Relaxed point defects in Zn3Ta2O8 (C2/c)

Each is one defect in a periodic cell, named by the atoms that it adds and removes. Nearby atoms may have rearranged, and its site needn't be the most stable one. Unless it was free, the lattice is the bulk crystal's, which may come from another functional.

One interstitial Au atom (AuO64Ta16Zn24, charge +4, atomic moments summing to 0.9 μB), loosely relaxed in r2SCAN:
105
Lattice="-4.6873 0 -8.5347 8.8647 -8.4108 -0.0036 -8.8647 -8.4108 0.0036" pbc="T T T"
Zn -3.37 -12.742 -8.375
Zn -10.534 -8.252 -8.407
Zn -6.15 -3.986 -8.416
O -0.099 -7.383 -7.768
O -0.341 -11.772 -7.65
O -9.014 -7.278 -7.703
O -4.57 -3.117 -7.684
O -4.712 -16.037 -7.575
O -4.789 -11.453 -7.588
O -4.852 -7.568 -7.612
O -8.866 -11.722 -7.545
Au -6.809 -11.641 -7.454
Ta -4.43 -9.494 -7.46
Ta -0.131 -5.57 -7.451
Ta -8.966 -5.4 -7.429
O -7.018 -13.645 -7.341
O -6.678 -9.624 -7.343
O 2.278 -9.574 -7.28
O -2.571 -9.476 -7.343
O -2.093 -5.197 -7.323
Ta -4.452 -1.269 -7.332
O -2.213 -13.755 -7.221
O -11.418 -9.528 -7.243
O -7.082 -5.228 -7.242
Zn -1.225 -10.591 -6.438
Zn 3.203 -6.404 -6.41
Zn -5.746 -6.339 -6.393
Zn -1.201 -2.19 -6.342
O -4.385 -13.652 -5.462
O -0.436 -13.717 -5.452
O -4.872 -9.44 -5.521
O -0.005 -9.411 -5.498
O -0.37 -5.424 -5.507
O -4.424 -5.203 -5.516
Ta 1.89 -9.572 -5.351
O 4.027 -9.595 -5.424
O -8.792 -9.419 -5.446
Ta -2.491 -13.876 -5.279
Ta -2.541 -5.316 -5.34
O -2.313 -11.69 -5.183
O -6.855 -11.476 -5.159
Ta -6.92 -9.437 -5.165
O 2.186 -7.525 -5.164
O -2.447 -7.208 -5.192
O -6.71 -7.49 -5.102
O -2.179 -3.329 -5.132
O -2.47 -15.716 -4.978
O 1.952 -11.439 -5.018
Zn -0.869 -8.03 -4.442
Zn 0.672 -12.726 -4.263
Zn -5.362 -12.461 -4.322
Zn -3.769 -8.388 -4.328
Zn -5.358 -3.96 -4.334
Zn -9.805 -8.253 -4.232
Zn 0.634 -4.459 -4.19
Zn 5.089 -8.657 -4.131
O -2.234 -9.34 -3.525
O 2.22 -5.3 -3.472
Ta -2.283 -11.158 -3.363
O 1.97 -9.223 -3.359
O -6.693 -5.256 -3.397
O -2.411 -5.068 -3.383
O -2.218 -1.15 -3.406
O -2.365 -13.445 -3.273
O -6.806 -9.318 -3.292
Ta 2.268 -7.189 -3.182
O -4.29 -11.407 -3.072
Ta -6.596 -7.088 -3.083
Ta -2.137 -3.014 -3.108
O -0.371 -11.572 -2.996
O 4.152 -7.383 -2.991
O -8.677 -7.335 -2.976
O -4.71 -7.318 -3.036
O 0.144 -7.188 -3.048
O -0.23 -3.19 -3.015
O -4.275 -3.102 -3.017
Zn -7.822 -10.475 -2.064
Zn 1.031 -10.399 -2.146
Zn 5.434 -6.264 -2.104
Zn -3.392 -6.178 -2.117
Zn -1.186 -12.945 -1.665
O -2.479 -11.495 -1.295
O -2.102 -7.371 -1.25
O 6.814 -7.373 -1.218
O -6.893 -7.326 -1.18
O 1.908 -7.26 -1.222
O 2.382 -3.202 -1.184
O -2.515 -3.085 -1.197
O 2.254 -11.562 -1.124
Ta 4.167 -11.472 -1.099
Ta -4.616 -11.441 -1.135
Ta -0.218 -7.194 -1.123
Ta -0.147 -15.797 -1.012
O 0.065 -9.261 -0.876
O -4.396 -5.081 -0.874
O 4.505 -5.049 -0.851
O 4.342 -9.594 -0.838
O 0.1 -0.938 -0.825
O 0.04 -13.889 -0.704
O -4.535 -9.612 -0.722
O -0.166 -5.355 -0.734
Zn 5.921 -8.748 -0.118
Zn -3.056 -8.535 -0.06
Zn 3.055 -8.3 -0.107
Zn 1.366 -4.426 -0.046
